Relaxed structures: Pm-3m NiAl(110) on Fm-3m Au(111)

5 cells of NiAl(110) on 8 of Au(111), with [001] along [10-1]; the film is strained by +1.8% and −0.3% in the plane and −0.6% along its normal. The learned potential PET-MAD placed the film on the substrate, for up to three pairs of terminations. DFT then relaxed up to 6 Å on each side of the interface, with the rest of the substrate held and the rest of the film rigid, and the same atoms of each slab alone.

The interface (30 Al, 40 Au and 30 Ni atoms), relaxed in r2SCAN+rVV10:
100
Lattice="2.9074 0 0 0 20.1427 0 0 0 35.84" pbc="T T F"
Au 0.002 1.676 7.001
Au 1.455 4.194 7.001
Au 0.002 6.712 7.001
Au 1.455 9.229 7.001
Au 0.002 11.747 7.001
Au 1.455 14.265 7.001
Au 0.002 16.783 7.001
Au 1.455 19.301 7.001
Au 1.454 2.514 9.429
Au 0 5.032 9.429
Au 1.454 7.55 9.429
Au 0 10.067 9.429
Au 1.454 12.585 9.429
Au 0 15.103 9.429
Au 1.454 17.621 9.429
Au 0 20.139 9.429
Au 1.454 0.839 11.8
Au 0 3.357 11.8
Au 1.454 5.875 11.8
Au 0 8.393 11.8
Au 1.454 10.911 11.8
Au 0 13.428 11.8
Au 1.454 15.946 11.8
Au 0 18.464 11.8
Au 1.46 4.237 14.103
Au 1.452 19.225 14.139
Au 0.008 6.787 14.164
Au 1.46 9.29 14.168
Au 0.001 11.79 14.153
Au 1.445 14.264 14.157
Au 2.9 16.72 14.179
Au 0.013 1.633 14.312
Au 1.471 12.68 16.547
Au 1.496 2.952 16.569
Au 0.037 5.337 16.553
Au 1.487 7.77 16.627
Au 0.028 10.224 16.575
Au 0.04 17.983 16.644
Au 1.486 0.257 16.65
Au 1.5 15.497 16.656
Al 1.49 5.829 18.735
Al 1.487 9.828 18.747
Al 1.491 1.742 18.808
Ni 0.037 3.78 18.809
Ni 0.035 11.874 18.793
Al 1.491 13.91 18.769
Al 1.492 17.879 18.813
Ni 0.035 7.832 18.894
Ni 0.038 15.907 18.889
Ni 0.037 19.865 18.868
Ni 0.036 5.803 20.748
Al 1.489 11.853 20.747
Ni 0.037 13.86 20.747
Ni 0.037 1.784 20.76
Al 1.491 3.8 20.757
Al 1.489 7.827 20.794
Ni 0.035 9.852 20.751
Al 1.491 15.88 20.807
Ni 0.037 17.893 20.799
Al 1.491 19.904 20.799
Al 1.491 1.79 22.777
Ni 0.037 3.804 22.768
Al 1.49 5.811 22.769
Ni 0.036 7.828 22.783
Al 1.49 9.846 22.771
Ni 0.036 11.853 22.76
Al 1.49 13.861 22.772
Ni 0.037 15.88 22.789
Al 1.491 17.898 22.795
Ni 0.037 19.914 22.786
Ni 0.037 1.786 24.794
Al 1.49 3.801 24.785
Ni 0.037 5.815 24.794
Al 1.49 7.829 24.785
Ni 0.037 9.844 24.794
Al 1.49 11.858 24.785
Ni 0.037 13.872 24.794
Al 1.49 15.886 24.785
Ni 0.037 17.901 24.794
Al 1.49 19.915 24.785
Ni 0.036 3.801 26.747
Ni 0.036 7.829 26.747
Ni 0.036 11.858 26.747
Ni 0.036 15.886 26.747
Ni 0.036 19.915 26.747
Al 1.49 1.787 26.802
Al 1.49 5.815 26.802
Al 1.49 9.844 26.802
Al 1.49 13.873 26.802
Al 1.49 17.901 26.802
Ni 0.037 1.789 28.706
Ni 0.037 5.817 28.706
Ni 0.037 9.846 28.706
Ni 0.037 13.875 28.706
Ni 0.037 17.903 28.706
Al 1.49 3.804 28.845
Al 1.49 7.833 28.845
Al 1.49 11.862 28.845
Al 1.49 15.89 28.845
Al 1.49 19.919 28.845

The strained slab of Pm-3m NiAl(110) alone (30 Al and 30 Ni atoms), relaxed in r2SCAN+rVV10:
60
Lattice="2.9074 0 0 0 20.1427 0 0 0 24" pbc="T T F"
Al 1.493 1.802 6.921
Al 1.493 5.83 6.921
Al 1.493 9.859 6.921
Al 1.493 13.888 6.921
Al 1.493 17.916 6.921
Ni 0.039 3.816 7.097
Ni 0.039 7.845 7.097
Ni 0.039 11.873 7.097
Ni 0.039 15.902 7.097
Ni 0.039 19.93 7.097
Ni 0.039 1.801 9.014
Al 1.493 3.816 8.984
Ni 0.039 5.83 9.014
Al 1.493 7.844 8.984
Ni 0.039 9.858 9.014
Al 1.493 11.873 8.984
Ni 0.039 13.887 9.014
Al 1.493 15.901 8.984
Ni 0.039 17.915 9.014
Al 1.493 19.93 8.984
Al 1.493 1.801 10.995
Ni 0.04 3.815 10.982
Al 1.493 5.83 10.994
Ni 0.04 7.844 10.982
Al 1.493 9.858 10.994
Ni 0.04 11.872 10.982
Al 1.493 13.887 10.994
Ni 0.04 15.901 10.982
Al 1.493 17.915 10.994
Ni 0.04 19.929 10.982
Ni 0.04 1.802 13.004
Al 1.493 3.816 12.995
Ni 0.04 5.83 13.004
Al 1.493 7.845 12.995
Ni 0.04 9.859 13.004
Al 1.493 11.873 12.995
Ni 0.04 13.887 13.004
Al 1.493 15.902 12.995
Ni 0.04 17.916 13.004
Al 1.493 19.93 12.995
Al 1.493 1.802 15.012
Ni 0.039 3.816 14.957
Al 1.493 5.831 15.012
Ni 0.039 7.845 14.957
Al 1.493 9.859 15.012
Ni 0.039 11.873 14.957
Al 1.493 13.888 15.012
Ni 0.039 15.902 14.957
Al 1.493 17.916 15.012
Ni 0.039 19.93 14.957
Ni 0.04 1.804 16.916
Ni 0.04 5.833 16.916
Ni 0.04 9.861 16.916
Ni 0.04 13.89 16.916
Ni 0.04 17.919 16.916
Al 1.493 3.82 17.055
Al 1.493 7.848 17.055
Al 1.493 11.877 17.055
Al 1.493 15.905 17.055
Al 1.493 19.934 17.055
